Relaxed structures: Fm-3m CaF2(110) on R-3m RbLaO2(10-14)

3 cells of CaF2(110) on 2 of RbLaO2(10-14), with [1-10] along [1-210]; the film is strained by −3.0% and −4.4% in the plane and +3.2% along its normal. The learned potential PET-MAD placed the film on the substrate, for up to three pairs of terminations. DFT then relaxed up to 6 Å on each side of the interface, with the rest of the substrate held and the rest of the film rigid, and the same atoms of each slab alone.

The interface (30 Ca, 60 F, 14 La, 28 O and 14 Rb atoms), relaxed in r2SCAN+rVV10:
146
Lattice="3.7224 0 0 0 15.5688 0 0 0 50.4" pbc="T T F"
Rb 0.004 4.903 6.832
Rb 0.004 12.687 6.832
O 1.86 7.276 7.034
O 1.86 15.06 7.034
La 3.721 0.943 7.149
La 3.721 8.727 7.149
O 1.861 2.611 7.332
O 1.861 10.395 7.332
O 0.003 1.218 9.474
O 0.003 9.002 9.474
La 1.858 2.841 9.7
La 1.858 10.625 9.7
Rb 1.865 6.656 9.768
Rb 1.865 14.44 9.768
O 0 4.396 9.979
O 0 12.181 9.979
O 1.861 2.97 12.191
O 1.861 10.754 12.191
Rb 0 0.664 12.429
La 0 4.557 12.429
Rb 0 8.449 12.429
La 0 12.341 12.429
O 1.861 6.144 12.667
O 1.861 13.928 12.667
O 0 4.75 14.879
O 0 12.534 14.879
Rb 1.861 2.445 15.117
La 1.861 6.337 15.117
Rb 1.861 10.229 15.117
La 1.861 14.121 15.117
O 0 0.139 15.355
O 0 7.923 15.355
O 1.861 6.53 17.567
O 1.861 14.314 17.567
La 0 0.332 17.804
Rb 0 4.224 17.804
La 0 8.117 17.804
Rb 0 12.009 17.804
O 1.861 1.919 18.042
O 1.861 9.703 18.042
O 0.002 0.506 20.182
La 1.86 2.108 20.4
O 0.001 8.323 20.356
Rb 1.867 13.76 20.443
Rb 1.869 5.989 20.541
O 0.001 3.707 20.698
La 1.861 9.879 20.674
O 0.001 11.459 20.881
O 1.863 2.16 22.748
Rb 0.002 0.024 22.955
La 0 3.651 23.104
O 1.863 10.229 23.277
La 0 11.944 23.309
O 1.862 13.438 23.33
Rb 3.719 7.462 23.376
O 1.861 5.121 23.498
F 0.001 0.665 25.594
F 0 3.414 25.614
F 0.001 8.573 25.733
Ca 1.862 9.834 25.688
F 0.001 11.14 25.673
F 0.001 13.626 25.706
Ca 1.862 14.856 25.729
Ca 1.861 4.823 25.825
F 0 6.046 25.816
Ca 0 2.032 27.545
F 1.862 0.701 27.606
F 1.862 3.373 27.638
Ca 0.001 7.295 27.723
F 1.862 8.596 27.699
F 1.862 11.11 27.656
Ca 0.001 12.41 27.682
F 1.862 13.73 27.699
F 1.861 5.975 27.782
F 0.001 0.792 29.609
F 0.001 3.312 29.617
Ca 1.862 15.048 29.645
Ca 1.862 4.634 29.662
F 0 5.971 29.683
F 0.001 8.541 29.679
Ca 1.862 9.85 29.666
F 0.001 11.169 29.65
F 0.001 13.714 29.65
F 1.862 0.738 31.626
Ca 0.001 2.061 31.626
F 1.862 3.382 31.626
F 1.862 5.928 31.626
Ca 0.001 7.25 31.626
F 1.862 8.572 31.626
F 1.862 11.117 31.626
Ca 0.001 12.44 31.626
F 1.862 13.761 31.626
F 0.001 0.787 33.607
F 0.001 3.333 33.607
Ca 1.862 4.655 33.607
F 0.001 5.977 33.607
F 0.001 8.523 33.607
Ca 1.862 9.845 33.607
F 0.001 11.166 33.607
F 0.001 13.712 33.607
Ca 1.862 15.034 33.607
F 1.862 0.738 35.588
Ca 0.001 2.061 35.588
F 1.862 3.382 35.588
F 1.862 5.928 35.588
Ca 0.001 7.25 35.588
F 1.862 8.572 35.588
F 1.862 11.117 35.588
Ca 0.001 12.44 35.588
F 1.862 13.761 35.588
F 0.001 0.787 37.569
F 0.001 3.333 37.569
Ca 1.862 4.655 37.569
F 0.001 5.977 37.569
F 0.001 8.523 37.569
Ca 1.862 9.845 37.569
F 0.001 11.166 37.569
F 0.001 13.712 37.569
Ca 1.862 15.034 37.569
Ca 0.001 2.06 39.532
Ca 0.001 7.249 39.532
Ca 0.001 12.439 39.532
F 1.863 0.734 39.558
F 1.863 3.385 39.557
F 1.863 5.923 39.558
F 1.863 8.574 39.557
F 1.863 11.113 39.558
F 1.863 13.764 39.557
F 0.002 0.783 41.509
F 0.002 3.335 41.509
F 0.002 5.972 41.509
F 0.002 8.525 41.509
F 0.002 11.162 41.509
F 0.002 13.715 41.509
Ca 1.863 4.654 41.599
Ca 1.863 9.843 41.599
Ca 1.863 15.033 41.599
Ca 0.004 2.058 43.36
Ca 0.004 7.247 43.36
Ca 0.004 12.437 43.36
F 1.865 0.779 43.541
F 1.866 3.335 43.534
F 1.865 5.968 43.541
F 1.866 8.525 43.534
F 1.865 11.158 43.541
F 1.866 13.714 43.534

The strained slab of Fm-3m CaF2(110) alone (30 Ca and 60 F atoms), relaxed in r2SCAN+rVV10:
90
Lattice="3.7224 0 0 0 15.5688 0 0 0 32" pbc="T T F"
F 0.002 0.756 7.084
F 0.002 3.386 7.083
F 0.002 5.946 7.084
F 0.001 8.575 7.082
F 0.001 11.136 7.083
F 0.002 13.765 7.082
Ca 1.863 4.666 7.243
Ca 1.863 9.856 7.242
Ca 1.863 15.045 7.243
Ca 0.001 2.071 9.013
Ca 0.001 7.261 9.012
Ca 0.001 12.451 9.012
F 1.863 0.754 9.098
F 1.863 3.39 9.098
F 1.862 5.943 9.098
F 1.862 8.579 9.098
F 1.862 11.133 9.098
F 1.862 13.769 9.098
F 0.001 0.801 11.046
F 0.001 3.343 11.046
F 0.001 5.991 11.046
F 0.001 8.533 11.046
F 0.001 11.181 11.046
F 0.001 13.722 11.046
Ca 1.862 4.667 11.074
Ca 1.862 9.857 11.074
Ca 1.862 15.046 11.074
F 1.862 0.751 13.029
Ca 0 2.073 13.029
F 1.861 3.394 13.029
F 1.862 5.94 13.029
Ca 0 7.262 13.029
F 1.861 8.584 13.029
F 1.862 11.13 13.029
Ca 0 12.452 13.029
F 1.861 13.773 13.029
F 0 0.799 15.01
F 0.001 3.345 15.01
Ca 1.862 4.668 15.01
F 0 5.989 15.01
F 0.001 8.535 15.01
Ca 1.862 9.857 15.01
F 0 11.179 15.01
F 0.001 13.725 15.01
Ca 1.862 15.047 15.01
F 1.862 0.751 16.991
Ca 0 2.073 16.991
F 1.861 3.394 16.991
F 1.862 5.94 16.991
Ca 0 7.262 16.991
F 1.861 8.584 16.991
F 1.862 11.13 16.991
Ca 0 12.452 16.991
F 1.861 13.773 16.991
F 0 0.799 18.971
F 0.001 3.345 18.972
Ca 1.862 4.668 18.972
F 0 5.989 18.971
F 0.001 8.535 18.972
Ca 1.862 9.857 18.972
F 0 11.179 18.971
F 0.001 13.725 18.972
Ca 1.862 15.047 18.972
Ca 0.001 2.072 20.934
Ca 0.001 7.261 20.934
Ca 0.001 12.451 20.934
F 1.862 0.746 20.961
F 1.862 3.397 20.96
F 1.862 5.936 20.961
F 1.862 8.586 20.96
F 1.862 11.125 20.961
F 1.862 13.776 20.96
F 0.002 0.795 22.912
F 0.002 3.348 22.912
F 0.002 5.984 22.912
F 0.002 8.537 22.912
F 0.002 11.174 22.912
F 0.002 13.727 22.912
Ca 1.863 4.666 23.002
Ca 1.863 9.855 23.002
Ca 1.863 15.045 23.002
Ca 0.004 2.07 24.763
Ca 0.004 7.26 24.763
Ca 0.004 12.449 24.763
F 1.865 0.791 24.944
F 1.866 3.348 24.937
F 1.865 5.981 24.944
F 1.866 8.537 24.937
F 1.865 11.17 24.944
F 1.866 13.727 24.937
